Relaxed point defects in MoPt2 (Immm)

Each is one defect in a periodic cell, named by the atoms that it adds and removes. Nearby atoms may have rearranged, and its site needn't be the most stable one. Unless it was free, the lattice is the bulk crystal's, which may come from another functional.

One Pt vacancy (Mo16Pt31), relaxed in r2SCAN:
47
Lattice="-5.5214 7.9041 0 -5.5214 -7.9041 0 5.5214 0 8.3082" pbc="T T T"
Mo -5.521 -3.957 0.002
Mo -2.761 -3.952 0.007
Mo -8.292 0 0.012
Mo -5.521 0 0.007
Mo -2.75 0 0.012
Mo -5.521 3.957 0.002
Mo -2.761 3.952 0.007
Pt -4.169 -5.989 1.391
Pt -6.909 -1.969 1.366
Pt -4.133 -1.969 1.366
Pt -1.353 -1.915 1.391
Pt -1.353 1.915 1.391
Pt -6.909 1.969 1.366
Pt -4.133 1.969 1.366
Pt -4.169 5.989 1.391
Pt -5.521 -3.965 2.78
Pt -2.761 -3.952 2.781
Pt -8.361 0 2.803
Pt -5.521 0 2.789
Pt -2.681 0 2.803
Pt -5.521 3.965 2.78
Pt -2.761 3.952 2.781
Mo -6.84 -1.977 4.149
Mo -4.203 -1.977 4.149
Mo -1.317 -1.951 4.135
Mo 1.317 -1.951 4.135
Mo -6.84 1.977 4.149
Mo -4.203 1.977 4.149
Mo -1.317 1.951 4.135
Mo 1.317 1.951 4.135
Pt 0 0 5.409
Pt -2.761 -3.952 5.486
Pt 0 -3.95 5.512
Pt -5.521 0 5.541
Pt -2.755 0 5.5
Pt 2.755 0 5.5
Pt -2.761 3.952 5.486
Pt 0 3.95 5.512
Pt -1.384 -5.914 6.963
Pt -4.137 -1.99 6.963
Pt -1.377 -1.973 6.953
Pt 1.377 -1.973 6.953
Pt -4.137 1.99 6.963
Pt -1.377 1.973 6.953
Pt 1.377 1.973 6.953
Pt -1.384 5.914 6.963
Mo -5.521 0 8.277
